Relaxed point defects in GeTe (R3m)

Each is one defect in a periodic cell, named by the atoms that it adds and removes. Nearby atoms may have rearranged, and its site needn't be the most stable one. Unless it was free, the lattice is the bulk crystal's, which may come from another functional.

One Te vacancy (Ge25Te24, charge +2), loosely relaxed in r2SCAN+rVV10:
49
Lattice="0 0 -10.8104 10.4296 6.0215 -3.6035 0 -12.043 -3.6035" pbc="T T T"
Ge 8.091 -4.698 -14.6
Ge 10.416 -1.327 -14.436
Te 6.277 -5.981 -12.957
Te 0.016 -9.611 -12.879
Te 4.185 -9.625 -12.856
Te 2.097 -5.997 -12.876
Te 4.135 -2.371 -12.911
Te 8.338 -2.399 -12.932
Te 6.254 1.206 -12.86
Te 8.335 4.81 -12.887
Ge 10.406 3.339 -10.998
Ge 6.381 3.684 -10.901
Ge 4.147 -7.168 -10.807
Ge 2.083 -3.637 -10.786
Ge 0.005 0.002 -10.783
Ge 4.168 -0.019 -10.81
Ge 8.281 -0.036 -10.815
Ge 6.277 -3.641 -10.746
Ge 10.39 -3.632 -10.739
Te 8.391 2.405 -9.355
Te 2.15 -8.431 -9.35
Te 0.006 -4.797 -9.262
Te 4.207 -4.795 -9.26
Te 2.117 -1.206 -9.282
Te 6.285 -1.207 -9.272
Te 8.343 -4.805 -9.201
Ge 2.36 1.362 -7.446
Ge 2.101 -6.056 -7.214
Ge 6.216 -6.071 -7.212
Ge 4.061 -2.355 -7.233
Ge 8.324 -2.398 -7.182
Ge 6.297 1.154 -7.202
Ge 8.371 4.833 -7.174
Ge 10.412 1.233 -7.142
Te 0.016 -7.273 -5.71
Te 4.171 -7.227 -5.655
Te 2.093 -3.62 -5.729
Te 6.281 -3.615 -5.662
Te 8.381 0.014 -5.654
Te 4.206 0.054 -5.744
Te 6.337 3.658 -5.719
Ge 2.065 -8.426 -3.602
Ge 4.11 -4.853 -3.609
Ge 6.232 -1.174 -3.605
Ge 8.279 2.396 -3.611
Ge 2.048 -1.23 -3.53
Ge 4.126 2.381 -3.536
Te 0.011 -2.418 -1.994
Te 2.105 1.215 -1.997

One Te vacancy (Ge25Te24, charge -2), relaxed in r2SCAN+rVV10:
49
Lattice="0 0 -10.8104 10.4296 6.0215 -3.6035 0 -12.043 -3.6035" pbc="T T T"
Te 8.46 -7.157 -16.528
Ge 8.514 -4.923 -14.2
Te 4.216 -9.604 -12.961
Te 2.161 -6.005 -12.952
Te 4.207 -2.349 -12.992
Te 6.348 1.281 -12.976
Te 0.138 -9.604 -12.925
Te 6.311 -5.995 -12.902
Te 8.428 -2.359 -12.906
Ge 10.414 -3.87 -11.091
Ge 6.238 -3.551 -10.961
Ge 4.206 0.015 -10.888
Ge 6.236 3.598 -10.884
Ge 0.064 -7.158 -10.764
Ge 4.13 -7.176 -10.798
Ge 2.143 -3.489 -10.797
Ge 8.384 0.002 -10.826
Ge 10.421 3.813 -10.598
Te 2.154 -8.404 -9.296
Te 6.304 -8.4 -9.307
Te 8.391 -4.769 -9.349
Te 0.09 -4.703 -9.291
Te 4.266 -4.734 -9.336
Te 6.314 -1.153 -9.344
Te 2.183 -1.103 -9.32
Te 8.394 2.441 -9.295
Ge 10.085 5.822 -8.909
Ge 2.069 -6.115 -7.371
Ge 6.352 -5.991 -7.248
Ge 4.261 -2.384 -7.155
Ge 8.479 -2.423 -7.191
Ge 6.273 1.145 -7.195
Ge 8.422 4.862 -7.148
Te 0.07 -7.229 -5.791
Te 4.282 -7.186 -5.773
Te 2.168 -3.566 -5.698
Te 6.402 -3.585 -5.682
Te 4.226 0.048 -5.691
Te 8.456 0.036 -5.733
Ge 1.858 -1.096 -3.892
Ge 6.172 -1.172 -3.758
Ge 2.115 -8.415 -3.689
Ge 0.043 -4.871 -3.75
Ge 4.208 2.427 -3.678
Ge 8.414 2.48 -3.65
Ge 4.193 -4.785 -3.622
Te 2.148 1.237 -2.176
Te 0.068 -2.391 -2.145
Ge 0.083 0.047 -0.087

One Te vacancy (Ge25Te24, charge +1, atomic moments summing to 0.4 μB), relaxed in r2SCAN+rVV10:
49
Lattice="0 0 -10.8104 10.4296 6.0215 -3.6035 0 -12.043 -3.6035" pbc="T T T"
Ge 6.299 -8.404 -14.466
Ge 8.175 -4.758 -14.545
Ge 10.422 -1.284 -14.424
Ge 10.415 6.011 -14.36
Te 0.025 -9.606 -12.883
Te 2.101 -5.999 -12.888
Te 6.276 -5.993 -12.948
Te 4.138 -2.369 -12.932
Te 8.354 -2.411 -12.931
Te 6.263 1.211 -12.877
Te 8.315 4.797 -12.879
Ge 10.399 3.443 -10.938
Ge 4.149 -7.179 -10.813
Ge 2.078 -3.637 -10.783
Ge 6.282 -3.648 -10.76
Ge 10.41 -3.623 -10.762
Ge 4.162 -0.002 -10.815
Ge 8.29 -0.025 -10.816
Te 2.138 -8.429 -9.343
Te 4.2 -4.799 -9.27
Te 2.125 -1.201 -9.285
Te 6.285 -1.204 -9.284
Te 8.377 2.413 -9.346
Te 0.007 -4.762 -9.25
Te 8.354 -4.806 -9.226
Te 4.127 2.383 -9.209
Ge 2.201 1.268 -7.351
Ge 6.235 -6.069 -7.223
Ge 2.096 -6.04 -7.222
Ge 4.096 -2.372 -7.22
Ge 8.323 -2.403 -7.178
Ge 6.285 1.161 -7.211
Ge 10.411 1.241 -7.156
Ge 8.39 4.845 -7.21
Te 0.021 -7.273 -5.727
Te 4.178 -7.222 -5.671
Te 2.09 -3.601 -5.723
Te 4.202 0.042 -5.737
Te 8.373 0.014 -5.668
Te 6.34 3.66 -5.733
Te 6.308 -3.627 -5.648
Ge 2.081 -8.443 -3.607
Ge 4.123 -4.853 -3.611
Ge 2.071 -1.217 -3.558
Ge 6.244 -1.186 -3.614
Ge 4.147 2.393 -3.56
Ge 8.292 2.412 -3.625
Te 0.019 -2.403 -2.022
Te 2.121 1.224 -2.017

One Te vacancy (Ge25Te24, charge -3, atomic moments summing to 0.6 μB), relaxed in r2SCAN+rVV10:
49
Lattice="0 0 -10.8104 10.4296 6.0215 -3.6035 0 -12.043 -3.6035" pbc="T T T"
Ge 8.532 -4.925 -14.204
Te 2.157 -6.016 -12.95
Te 4.196 -2.362 -12.973
Te 0.107 -9.608 -12.93
Te 4.191 -9.622 -12.935
Te 6.304 -6.007 -12.894
Te 8.431 -2.368 -12.898
Te 6.338 1.258 -12.944
Te 8.453 4.88 -12.928
Ge 8.539 -7.111 -10.928
Ge 6.24 -3.56 -10.938
Ge 4.196 0.015 -10.894
Ge 6.212 3.585 -10.867
Ge 0.061 -7.165 -10.762
Ge 4.16 -7.208 -10.77
Ge 2.124 -3.506 -10.819
Ge 8.385 0.006 -10.832
Te 2.141 -8.401 -9.267
Te 6.293 -8.408 -9.289
Te 8.379 -4.774 -9.332
Te 0.068 -4.716 -9.289
Te 4.254 -4.747 -9.327
Te 2.163 -1.13 -9.333
Te 6.301 -1.15 -9.342
Te 8.383 2.445 -9.289
Ge 10.269 5.929 -9.007
Ge 0.009 -9.884 -7.489
Ge 2.061 -6.119 -7.348
Ge 6.353 -6.012 -7.275
Ge 4.254 -2.385 -7.156
Ge 8.459 -2.433 -7.212
Ge 6.269 1.187 -7.17
Ge 0 -2.188 -7.001
Te 0.053 -7.228 -5.766
Te 4.259 -7.183 -5.74
Te 2.16 -3.557 -5.691
Te 6.382 -3.601 -5.684
Te 4.225 0.037 -5.666
Te 8.444 0.033 -5.723
Ge 1.876 -1.074 -3.889
Ge 0.067 -12.002 -3.715
Ge 2.111 -8.424 -3.691
Ge 0.036 -4.861 -3.726
Ge 6.161 -1.176 -3.742
Ge 4.25 2.451 -3.69
Ge 8.399 2.486 -3.672
Ge 4.195 -4.788 -3.63
Te 2.145 1.235 -2.173
Te 0.056 -2.396 -2.125

One Ge vacancy (Ge24Te25, charge -2), relaxed in r2SCAN+rVV10:
49
Lattice="0 0 -10.8104 10.4296 6.0215 -3.6035 0 -12.043 -3.6035" pbc="T T T"
Ge 8.302 -4.854 -14.469
Ge 10.393 -1.329 -14.549
Ge 2.031 -8.451 -14.326
Ge 8.293 2.402 -14.335
Te 2.127 -5.987 -12.877
Te 6.268 -6.011 -12.899
Te 4.165 -2.383 -12.919
Te 8.357 -2.413 -12.934
Te 6.255 1.204 -12.883
Te 0.028 -9.623 -12.847
Te 8.364 4.827 -12.846
Ge 6.393 3.69 -10.967
Ge 10.381 3.601 -10.868
Ge 4.173 -7.274 -10.826
Ge 6.307 -3.65 -10.789
Ge 10.418 -3.638 -10.839
Ge 8.339 -0.011 -10.822
Ge 2.071 -3.592 -10.743
Ge 4.13 -0.042 -10.722
Te 0.013 -12.034 -9.326
Te 2.109 -8.421 -9.302
Te 0.024 -4.801 -9.273
Te 4.215 -4.826 -9.281
Te 8.383 -4.805 -9.298
Te 6.308 -1.191 -9.273
Te 4.179 2.412 -9.27
Te 8.363 2.414 -9.299
Te 2.109 -1.185 -9.244
Ge 4.045 -2.378 -7.346
Ge 2.1 1.213 -7.26
Ge 2.053 -6.029 -7.231
Ge 6.218 1.227 -7.224
Ge 10.422 1.262 -7.183
Ge 8.352 4.821 -7.236
Ge 6.229 -6.058 -7.125
Ge 8.355 -2.433 -7.142
Te 0.022 -7.24 -5.711
Te 4.169 -7.226 -5.682
Te 2.089 -3.602 -5.731
Te 6.286 -3.595 -5.669
Te 4.191 0.014 -5.7
Te 8.358 0.036 -5.676
Te 6.307 3.641 -5.683
Ge 4.161 -4.819 -3.619
Ge 2.057 -1.207 -3.638
Ge 6.235 -1.228 -3.621
Ge 4.08 2.35 -3.617
Te 0.031 -2.382 -2.091
Te 2.055 1.182 -2.075

One interstitial Te atom (Ge25Te26, charge -2), loosely relaxed in r2SCAN+rVV10:
51
Lattice="0 0 -10.8104 10.4296 6.0215 -3.6035 0 -12.043 -3.6035" pbc="T T T"
Ge 6.481 -8.3 -14.743
Ge 4.22 -4.857 -14.431
Ge 6.304 -1.26 -14.352
Ge 10.398 -1.163 -14.365
Ge 8.317 -4.813 -14.276
Te 0.109 -9.408 -13.074
Te 2.176 -6.016 -12.911
Te 6.422 1.246 -12.895
Te 8.558 4.937 -12.949
Te 6.336 -6.034 -12.811
Te 4.302 -2.455 -12.788
Te 8.556 -2.424 -12.702
Ge 4.331 0.041 -11.027
Ge 2.105 -3.626 -10.86
Ge 3.993 -7.558 -10.841
Ge 6.198 -3.645 -10.787
Ge 8.338 0.059 -10.827
Ge 10.419 3.584 -10.669
Te 4.511 2.605 -9.722
Te 2.336 -1.233 -9.464
Te 6.313 -1.135 -9.31
Te 4.266 -4.804 -9.217
Te 8.375 -4.761 -9.152
Te 0.038 -4.67 -9.203
Te 8.373 2.48 -9.206
Te 2.031 -8.08 -8.773
Te 10.384 5.991 -8.694
Ge 0.606 0.346 -7.809
Ge 6.347 -5.979 -7.313
Ge 8.342 -2.397 -7.258
Ge 0.029 -9.563 -7.203
Ge 4.192 -2.453 -7.153
Ge 5.865 1.215 -7.234
Ge 10.368 1.165 -7.177
Te 2.929 1.692 -7.227
Ge 8.355 4.822 -7.164
Ge 2.061 -5.953 -7.143
Te 4.296 -7.109 -5.688
Te 0.024 -7.094 -5.578
Te 6.41 -3.655 -5.599
Te 8.404 0.062 -5.605
Te 6.174 3.565 -5.601
Te 2.18 -3.424 -5.492
Te 4.445 -0.23 -5.172
Ge 2.206 -8.316 -3.826
Ge 4.229 2.443 -3.679
Ge 8.424 2.459 -3.713
Ge 2.161 -1.218 -3.601
Te 2.192 1.263 -2.004
Te 0.069 -2.413 -1.946
Ge 0.089 0.05 -0.277

One interstitial Te atom (Ge25Te26, charge -1, atomic moments summing to 0.6 μB), loosely relaxed in r2SCAN+rVV10:
51
Lattice="0 0 -10.8104 10.4296 6.0215 -3.6035 0 -12.043 -3.6035" pbc="T T T"
Ge 4.21 -4.855 -14.379
Ge 6.282 -1.29 -14.401
Ge 10.397 -1.188 -14.377
Ge 8.282 -4.768 -14.301
Te 0.146 -9.415 -13.034
Te 8.547 4.932 -12.993
Te 2.181 -6.009 -12.872
Te 6.413 1.249 -12.916
Te 6.352 -6.024 -12.825
Te 4.318 -2.462 -12.792
Te 8.516 -2.418 -12.729
Ge 6.509 3.757 -11.202
Ge 4.347 0.057 -11.024
Ge 3.977 -7.502 -10.768
Ge 2.1 -3.63 -10.821
Ge 6.204 -3.644 -10.813
Ge 8.334 0.052 -10.773
Te 4.526 2.613 -9.792
Te 2.352 -1.193 -9.427
Te 6.319 -1.134 -9.269
Te 4.257 -4.808 -9.241
Te 0.053 -4.673 -9.183
Te 8.39 2.491 -9.219
Te 8.384 -4.77 -9.141
Te 2.002 -8.161 -8.84
Te 10.417 6.01 -8.63
Ge 0.54 0.31 -7.691
Te 3 1.727 -7.375
Ge 6.346 -6.007 -7.328
Ge 0.005 -9.585 -7.176
Ge 2.024 -5.962 -7.196
Ge 4.171 -2.441 -7.164
Ge 8.337 -2.391 -7.214
Ge 5.916 1.173 -7.172
Ge 10.375 1.17 -7.201
Ge 0.012 -2.487 -7.094
Ge 8.358 4.825 -7.126
Te 4.291 -7.118 -5.709
Te 0.028 -7.073 -5.583
Te 6.414 -3.642 -5.581
Te 8.394 0.064 -5.634
Te 6.213 3.582 -5.566
Te 2.164 -3.464 -5.521
Te 4.365 -0.21 -5.235
Ge 2.224 -8.31 -3.819
Ge 8.406 2.476 -3.724
Ge 2.135 -1.228 -3.577
Ge 4.246 2.448 -3.645
Te 2.192 1.262 -2.001
Te 0.067 -2.398 -1.935
Ge 0.117 0.065 -0.276

One interstitial Ge atom (Ge26Te25, charge +4), relaxed in r2SCAN+rVV10:
51
Lattice="0 0 -10.8104 10.4296 6.0215 -3.6035 0 -12.043 -3.6035" pbc="T T T"
Te 10.391 -3.562 -16.591
Ge 4.164 -4.809 -14.37
Ge 8.221 -4.78 -14.415
Ge 8.368 2.388 -14.386
Ge 6.351 -1.177 -14.272
Te 2.152 -6.014 -12.875
Te 6.299 -5.953 -12.856
Te 8.354 4.82 -12.868
Te 4.24 -2.354 -12.841
Te 8.462 -2.407 -12.846
Te 6.349 1.247 -12.803
Ge 2.026 -3.817 -10.91
Ge 4.153 0.009 -10.852
Ge 0.02 -7.27 -10.809
Ge 6.237 -3.562 -10.779
Ge 8.351 -0.015 -10.762
Ge 10.403 3.484 -10.813
Ge 6.47 3.733 -10.821
Ge 4.288 -7.04 -10.741
Te 2.117 -1.262 -9.385
Te 10.349 5.973 -9.366
Te 6.358 -8.37 -9.263
Te 0.04 -4.844 -9.307
Te 8.395 -4.79 -9.256
Te 6.299 -1.156 -9.271
Te 8.425 2.409 -9.251
Te 4.247 2.452 -9.324
Te 2.242 -8.18 -9.173
Te 4.245 -4.717 -9.247
Ge 1.241 0.712 -7.856
Ge 8.137 -2.362 -7.31
Ge 6.252 -5.991 -7.173
Ge 4.143 -2.373 -7.205
Ge 8.327 4.807 -7.172
Ge 0.009 -9.625 -7.138
Ge 2.16 -5.953 -7.07
Ge 6.476 1.208 -7.136
Ge 3.17 1.83 -6.992
Te 6.257 -3.561 -5.7
Te 0.086 -7.193 -5.635
Te 4.252 -7.171 -5.596
Te 2.147 -3.512 -5.636
Te 4.464 0.007 -5.57
Te 8.468 0.006 -5.646
Ge 10.303 5.941 -3.753
Ge 2.086 -8.46 -3.643
Ge 0.037 -4.87 -3.574
Ge 2.101 -1.206 -3.535
Ge 4.244 2.446 -3.459
Te 0.053 -2.381 -2.053
Te 2.161 1.246 -2.016

One interstitial Ge atom (Ge26Te25, charge +2), loosely relaxed in r2SCAN+rVV10:
51
Lattice="0 0 -10.8104 10.4296 6.0215 -3.6035 0 -12.043 -3.6035" pbc="T T T"
Te 10.422 -3.643 -16.534
Te 8.219 -7.295 -15.987
Ge 2.055 -8.45 -14.365
Ge 8.286 -4.845 -14.364
Ge 6.249 -1.227 -14.388
Ge 10.389 -1.216 -14.41
Ge 8.316 2.164 -14.333
Te 2.066 -6.019 -12.905
Te 4.19 -2.395 -12.901
Te 8.355 -2.363 -12.859
Te 6.235 1.204 -12.893
Te 6.215 -6.022 -12.843
Ge 4.091 -7.236 -10.858
Ge 2.055 -3.612 -10.86
Ge 6.193 -3.629 -10.862
Ge 8.321 -0.06 -10.803
Ge 4.152 -0.029 -10.762
Ge 6.264 3.614 -10.761
Ge 10.384 3.572 -10.761
Te 8.401 -4.709 -9.46
Te 2.062 -8.419 -9.299
Te 0.03 -4.808 -9.277
Te 4.193 -4.835 -9.28
Te 2.063 -1.198 -9.329
Te 6.258 -1.228 -9.301
Te 4.103 2.367 -9.19
Te 8.325 2.371 -9.243
Ge 8.567 4.932 -7.542
Ge 0.065 -9.585 -7.301
Ge 8.334 -2.453 -7.259
Ge 6.215 1.134 -7.258
Ge 10.39 1.142 -7.259
Ge 2.206 1.27 -7.295
Ge 2.067 -6.029 -7.183
Ge 4.15 -2.446 -7.207
Ge 6.05 -5.94 -7.106
Te 6.124 3.536 -5.762
Te 0.02 -7.219 -5.696
Te 4.157 -7.247 -5.683
Te 2.133 -3.628 -5.654
Te 6.281 -3.59 -5.673
Te 0.025 0.015 -5.659
Te 4.172 -0.025 -5.7
Te 8.34 0.023 -5.682
Ge 8.354 4.802 -4.306
Ge 4.314 2.483 -3.775
Ge 2.176 -1.181 -3.707
Ge 4.114 -4.82 -3.593
Te 0.132 -2.415 -2.265
Te 2.087 1.201 -2.067
Ge 0.297 0.163 -0.207

One interstitial Ge atom (Ge26Te25, charge +1, atomic moments summing to 0.6 μB), relaxed in r2SCAN+rVV10:
51
Lattice="0 0 -10.8104 10.4296 6.0215 -3.6035 0 -12.043 -3.6035" pbc="T T T"
Te 10.414 -3.654 -16.514
Ge 2.029 -8.439 -14.373
Ge 8.317 -4.826 -14.351
Ge 6.243 -1.219 -14.401
Ge 10.395 -1.215 -14.407
Ge 8.299 2.172 -14.421
Te 2.066 -6.016 -12.919
Te 4.202 -2.395 -12.909
Te 8.366 -2.338 -12.852
Te 6.245 1.22 -12.909
Te 6.22 -6.031 -12.837
Te 8.242 4.758 -12.239
Ge 4.13 -7.26 -10.904
Ge 2.029 -3.606 -10.862
Ge 6.213 -3.637 -10.863
Ge 4.149 -0.056 -10.77
Ge 8.312 -0.047 -10.804
Ge 6.199 3.576 -10.754
Ge 10.412 3.588 -10.751
Te 8.422 -4.711 -9.439
Te 2.075 -8.412 -9.311
Te 0.02 -4.784 -9.292
Te 4.2 -4.849 -9.313
Te 2.049 -1.204 -9.313
Te 6.262 -1.232 -9.312
Te 4.067 2.345 -9.201
Te 8.321 2.377 -9.236
Ge 8.411 4.85 -7.398
Ge 0.079 -9.59 -7.328
Ge 8.328 -2.475 -7.259
Ge 6.21 1.18 -7.3
Ge 10.392 1.168 -7.261
Ge 2.067 -6.032 -7.198
Ge 6.039 -5.956 -7.205
Ge 4.152 -2.44 -7.203
Ge 2.123 1.222 -7.249
Te 6.184 3.569 -5.846
Te 0.028 -7.211 -5.705
Te 4.173 -7.248 -5.702
Te 6.3 -3.618 -5.688
Te 4.185 -0.021 -5.711
Te 8.333 0.032 -5.715
Te 2.162 -3.631 -5.649
Te 0.018 0.007 -5.621
Ge 8.455 4.867 -4.042
Ge 4.235 2.438 -3.759
Ge 2.174 -1.168 -3.73
Ge 4.119 -4.833 -3.598
Te 0.141 -2.398 -2.237
Te 2.165 1.243 -2.167
Ge 0.288 0.16 -0.238

Te in place of one Ge atom (Ge24Te26, charge +2), relaxed in r2SCAN+rVV10:
50
Lattice="0 0 -10.8104 10.4296 6.0215 -3.6035 0 -12.043 -3.6035" pbc="T T T"
Ge 8.339 -4.818 -14.389
Ge 6.227 -1.226 -14.403
Te 10.417 6.011 -14.387
Te 2.099 -6.015 -12.92
Te 6.279 -6.018 -12.919
Te 4.182 -2.401 -12.904
Te 8.375 -2.389 -12.903
Te 6.286 1.198 -12.908
Te 0.009 -9.46 -12.8
Te 8.272 4.77 -12.849
Ge 0.011 -7.218 -10.76
Ge 4.16 -7.234 -10.81
Ge 2.07 -3.659 -10.822
Ge 6.177 -3.601 -10.841
Ge 10.415 -3.633 -10.821
Ge 4.193 -0.004 -10.828
Ge 8.336 -0.024 -10.809
Ge 6.235 3.598 -10.799
Ge 10.428 3.604 -10.786
Te 8.308 -4.792 -9.353
Te 2.115 -8.43 -9.293
Te 0.01 -4.783 -9.293
Te 4.192 -4.811 -9.31
Te 6.279 -1.205 -9.314
Te 4.203 2.422 -9.316
Te 8.359 2.421 -9.316
Te 2.245 -1.289 -9.199
Ge 2.054 -6.037 -7.201
Ge 6.2 -6.007 -7.225
Ge 4.19 -2.405 -7.157
Ge 8.299 -2.408 -7.217
Ge 10.399 1.123 -7.237
Ge 2.067 1.191 -7.174
Ge 6.246 1.194 -7.206
Ge 8.305 4.793 -7.233
Te 0.016 -7.224 -5.7
Te 4.179 -7.203 -5.703
Te 2.122 -3.6 -5.701
Te 6.297 -3.623 -5.686
Te 0.023 0.008 -5.671
Te 4.191 0.018 -5.689
Te 8.358 0.003 -5.709
Te 6.254 3.609 -5.701
Ge 2.098 -8.423 -3.62
Ge 4.147 -4.818 -3.604
Ge 2.065 -1.213 -3.618
Ge 8.33 2.349 -3.629
Ge 4.206 2.423 -3.596
Te 0.012 -2.454 -2.148
Te 2.115 1.213 -2.091

Te in place of one Ge atom (Ge24Te26, charge +1, atomic moments summing to 0.6 μB), relaxed in r2SCAN+rVV10:
50
Lattice="0 0 -10.8104 10.4296 6.0215 -3.6035 0 -12.043 -3.6035" pbc="T T T"
Te 10.425 -3.494 -16.425
Ge 2.095 -8.448 -14.401
Ge 8.33 -4.857 -14.392
Ge 6.239 -1.228 -14.402
Ge 10.426 -1.196 -14.369
Ge 8.303 2.39 -14.378
Te 2.096 -6.025 -12.917
Te 6.261 -6.029 -12.892
Te 4.186 -2.398 -12.9
Te 8.373 -2.397 -12.899
Te 6.271 1.194 -12.907
Te 8.175 4.717 -12.701
Ge 4.187 -7.242 -10.831
Ge 2.07 -3.666 -10.822
Ge 6.188 -3.603 -10.835
Ge 4.171 0.007 -10.796
Ge 8.328 -0.03 -10.814
Ge 6.256 3.608 -10.84
Ge 10.392 3.617 -10.791
Te 8.353 -4.79 -9.35
Te 2.117 -8.428 -9.291
Te 0.002 -4.79 -9.284
Te 4.195 -4.815 -9.305
Te 6.267 -1.204 -9.308
Te 8.342 2.412 -9.292
Te 2.191 -1.276 -9.222
Te 4.149 2.394 -9.248
Ge 8.334 4.809 -7.264
Ge 0.026 -9.647 -7.248
Ge 2.057 -6.029 -7.199
Ge 6.222 -6.048 -7.168
Ge 4.182 -2.419 -7.162
Ge 8.298 -2.403 -7.216
Ge 10.404 1.13 -7.231
Ge 2.107 1.212 -7.217
Ge 6.254 1.221 -7.231
Te 0.02 -7.223 -5.696
Te 4.169 -7.21 -5.703
Te 2.113 -3.596 -5.694
Te 6.287 -3.624 -5.68
Te 0.019 0.006 -5.676
Te 4.194 0.022 -5.687
Te 8.358 0.012 -5.702
Te 6.28 3.625 -5.72
Ge 4.206 2.422 -3.669
Ge 4.141 -4.822 -3.61
Ge 2.092 -1.181 -3.645
Te 2.181 1.254 -2.152
Te 0.033 -2.42 -2.145
Te 0.031 0.012 -0.051
